Tetragonal Pt12Ag3Sn from first principles

This crystal was derived from Ni12Zn3Sn (P4/mmm; itself a constructed crystal) by replacing Zn by Ag, then replacing Ni by Pt.

PBEsol: plane-wave DFT (VASP), gave the structure
MACE-MPA-0: machine-learned potential, relaxed for itself
r2SCAN: meta-GGA DFT (VASP), relaxed for itself

Computing times, on virtual CPUs of a shared Intel Xeon server
Method | k-points | One run
PBEsol (VASP) | 8×8×2 | 2.5 min on 4 CPUs
r2SCAN (VASP) | 8×8×2 | 2.7 min on 16 CPUs
TM (VASP) | 8×8×2 | 5.8 min on 6 CPUs
MACE-MPA-0 | n/a | under 1 s on 1 CPU
One run is the wall time to compute the 16-atom cell from scratch, at fixed geometry with those k-points, plus any analysis of its bands, orbitals and charges, which differs between methods.

The density of states is a broadened average over interpolated bands, and can be 20% or more from the value at the Fermi level itself.

The crystal is tetragonal (P4/mmm). Its primitive cell in extended XYZ format, in Å:
16
Lattice="3.9632 0 0 0 3.9632 0 0 0 15.7535" pbc="T T T"
Pt 0 0 0
Pt 0 0 7.877
Pt 0 0 3.908
Pt 0 0 11.846
Pt 0 1.982 1.95
Pt 0 1.982 13.803
Pt 1.982 0 1.95
Pt 1.982 0 13.803
Pt 0 1.982 5.879
Pt 0 1.982 9.874
Pt 1.982 0 5.879
Pt 1.982 0 9.874
Ag 1.982 1.982 0
Ag 1.982 1.982 3.899
Ag 1.982 1.982 11.854
Sn 1.982 1.982 7.877

Property | PBEsol | MACE-MPA-0 | r2SCAN
Formation energy (eV/atom) | −0.071 | −0.055 | −0.084
Volume per atom (Å³) | 15.47 | 16.09 | 15.83
Bulk modulus (GPa) | n/a | 184 | n/a
Density of states within 0.4 eV of E_F (states/eV per atom) | 0.81 | n/a | 0.77

It has no band gap in PBEsol, and the states at the Fermi level are mainly Pt d.

At 0 K, MACE-MPA-0 finds no imaginary vibration in a supercell of 64 atoms.